Relaxed crystal structures

TiRuO4 (P4/mmm), relaxed in r2SCAN:
{"group": "P4/mmm", "cell": {"a": 3.394, "c": 4.806}, "sites": [["Ti", "1a", 0, 0, 0], ["Ru", "1d", 0.5, 0.5, 0.5], ["O", "4i", 0, 0.5, 0.2493]]}

TiRuO4 (P21/c), relaxed in r2SCAN:
{"group": "P2_1/c", "cell": {"a": 11.525, "b": 4.623, "c": 5.505, "beta": 121.38}, "sites": [["Ru", "4e", 0.1161, 0.0046, 0.017], ["Ti", "4e", 0.3757, -0.0033, 0.0185], ["O", "4e", 0.0497, 0.7648, 0.2096], ["O", "4e", 0.2974, 0.8015, 0.2033], ["O", "4e", 0.5477, 0.8036, 0.189], ["O", "4e", 0.7982, 0.7891, 0.1673]]}

TiRuO4 (P2/c), relaxed in r2SCAN:
{"group": "P2/c", "cell": {"a": 5.487, "b": 5.495, "c": 5.409, "beta": 120.98}, "sites": [["Ru", "2e", 0, 0.1243, 0.25], ["Ti", "2f", 0.5, 0.6118, 0.25], ["O", "4g", 0.2149, 0.1261, 0.6707], ["O", "4g", 0.2904, 0.3792, 0.3249]]}

TiRuO4 (P2/c), relaxed in r2SCAN:
{"group": "P2/c", "cell": {"a": 4.516, "b": 5.557, "c": 4.97, "beta": 91.36}, "sites": [["Ru", "2e", 0, 0.1346, 0.25], ["Ti", "2f", 0.5, 0.6446, 0.25], ["O", "4g", 0.2403, 0.1256, 0.9141], ["O", "4g", 0.2685, 0.3776, 0.4185]]}

TiRuO4 (P21/c), relaxed in r2SCAN:
{"group": "P2_1/c", "cell": {"a": 30.417, "b": 4.563, "c": 5.466, "beta": 96.85}, "sites": [["Ru", "4e", 0.042, -0.0001, 0.8649], ["Ru", "4e", 0.1262, 0, 0.5952], ["Ru", "4e", 0.2104, -0.0005, 0.3251], ["Ti", "4e", 0.2943, -0.0015, 0.1036], ["Ti", "4e", 0.3761, 0.0029, 0.8559], ["Ti", "4e", 0.4589, -0.0019, 0.6201], ["O", "4e", 0.0674, 0.3063, 0.0849], ["O", "4e", 0.0168, 0.6941, 0.6443], ["O", "4e", 0.1517, 0.3058, 0.8149], ["O", "4e", 0.101, 0.6942, 0.3735], ["O", "4e", 0.2361, 0.2996, 0.5511], ["O", "4e", 0.1851, 0.6964, 0.1025], ["O", "4e", 0.3191, 0.3032, 0.3248], ["O", "4e", 0.2694, 0.7045, 0.8562], ["O", "4e", 0.4016, 0.3026, 0.0885], ["O", "4e", 0.351, 0.6972, 0.621], ["O", "4e", 0.4841, 0.3021, 0.8523], ["O", "4e", 0.4334, 0.6976, 0.3842]]}

TiRuO4 (P-421m), relaxed in r2SCAN:
{"group": "P-42_1m", "cell": {"a": 4.557, "c": 36.261}, "sites": [["Ru", "2c", 0, 0.5, 0.0213], ["Ru", "2c", 0, 0.5, 0.9364], ["Ru", "2c", 0, 0.5, 0.1062], ["Ru", "2c", 0, 0.5, 0.8515], ["Ru", "2c", 0, 0.5, 0.1915], ["Ru", "2c", 0, 0.5, 0.7673], ["Ti", "2c", 0, 0.5, 0.2751], ["Ti", "2c", 0, 0.5, 0.6847], ["Ti", "2c", 0, 0.5, 0.3569], ["Ti", "2c", 0, 0.5, 0.6027], ["Ti", "2c", 0, 0.5, 0.4388], ["Ti", "2c", 0, 0.5, 0.5207], ["O", "4e", 0.3033, 0.8033, 0.0212], ["O", "4e", 0.3024, 0.8024, 0.9364], ["O", "4e", 0.3036, 0.8036, 0.1062], ["O", "4e", 0.3037, 0.8037, 0.851], ["O", "4e", 0.3016, 0.8016, 0.1913], ["O", "4e", 0.3008, 0.8008, 0.7662], ["O", "4e", 0.3017, 0.8017, 0.2751], ["O", "4e", 0.3045, 0.8045, 0.6843], ["O", "4e", 0.3044, 0.8044, 0.3566], ["O", "4e", 0.3043, 0.8043, 0.6024], ["O", "4e", 0.3043, 0.8043, 0.4385], ["O", "4e", 0.3043, 0.8043, 0.5205]]}

PdTiO4 (I41md), no spin, relaxed in r2SCAN:
{"group": "I4_1md", "cell": {"a": 6.477, "c": 6.044}, "sites": [["Pd", "4a", 0, 0, 0], ["Ti", "4a", 0, 0, 0.4919], ["O", "8b", 0, 0.306, 0.9899], ["O", "8b", 0, 0.305, 0.5038]]}

PdTiO4 (P21/c), no spin, relaxed in r2SCAN:
{"group": "P2_1/c", "cell": {"a": 30.377, "b": 4.581, "c": 5.446, "beta": 97.15}, "sites": [["Pd", "4e", 0.042, 0, 0.8674], ["Pd", "4e", 0.1259, -0.0007, 0.6021], ["Pd", "4e", 0.2096, 0.0001, 0.3359], ["Ti", "4e", 0.2935, -0.001, 0.0892], ["Ti", "4e", 0.3761, 0.0011, 0.8542], ["Ti", "4e", 0.4588, -0.0009, 0.6182], ["O", "4e", 0.0635, 0.3565, 0.057], ["O", "4e", 0.0205, 0.6435, 0.6778], ["O", "4e", 0.1474, 0.3552, 0.7925], ["O", "4e", 0.1045, 0.643, 0.4129], ["O", "4e", 0.2347, 0.3283, 0.5456], ["O", "4e", 0.1882, 0.6458, 0.147], ["O", "4e", 0.3183, 0.3116, 0.3181], ["O", "4e", 0.2703, 0.6798, 0.868], ["O", "4e", 0.4012, 0.3056, 0.0848], ["O", "4e", 0.3511, 0.6927, 0.6225], ["O", "4e", 0.4839, 0.3045, 0.8502], ["O", "4e", 0.4336, 0.6953, 0.3851]]}

PdTiO4 (P21/c), no spin, relaxed in r2SCAN:
{"group": "P2_1/c", "cell": {"a": 6.043, "b": 4.592, "c": 5.456, "beta": 123.24}, "sites": [["Pd", "2a", 0, 0, 0], ["Ti", "2b", 0.5, 0, 0], ["O", "4e", 0.1574, 0.3091, 0.3003], ["O", "4e", 0.6448, 0.3095, 0.3028]]}

TiRuO4 (P21/c), relaxed in r2SCAN+U:
{"group": "P2_1/c", "cell": {"a": 6.045, "b": 4.589, "c": 5.477, "beta": 123.15}, "sites": [["Ru", "2a", 0, 0, 0], ["Ti", "2b", 0.5, 0, 0], ["O", "4e", 0.1545, 0.3026, 0.2987], ["O", "4e", 0.6455, 0.3011, 0.3056]]}
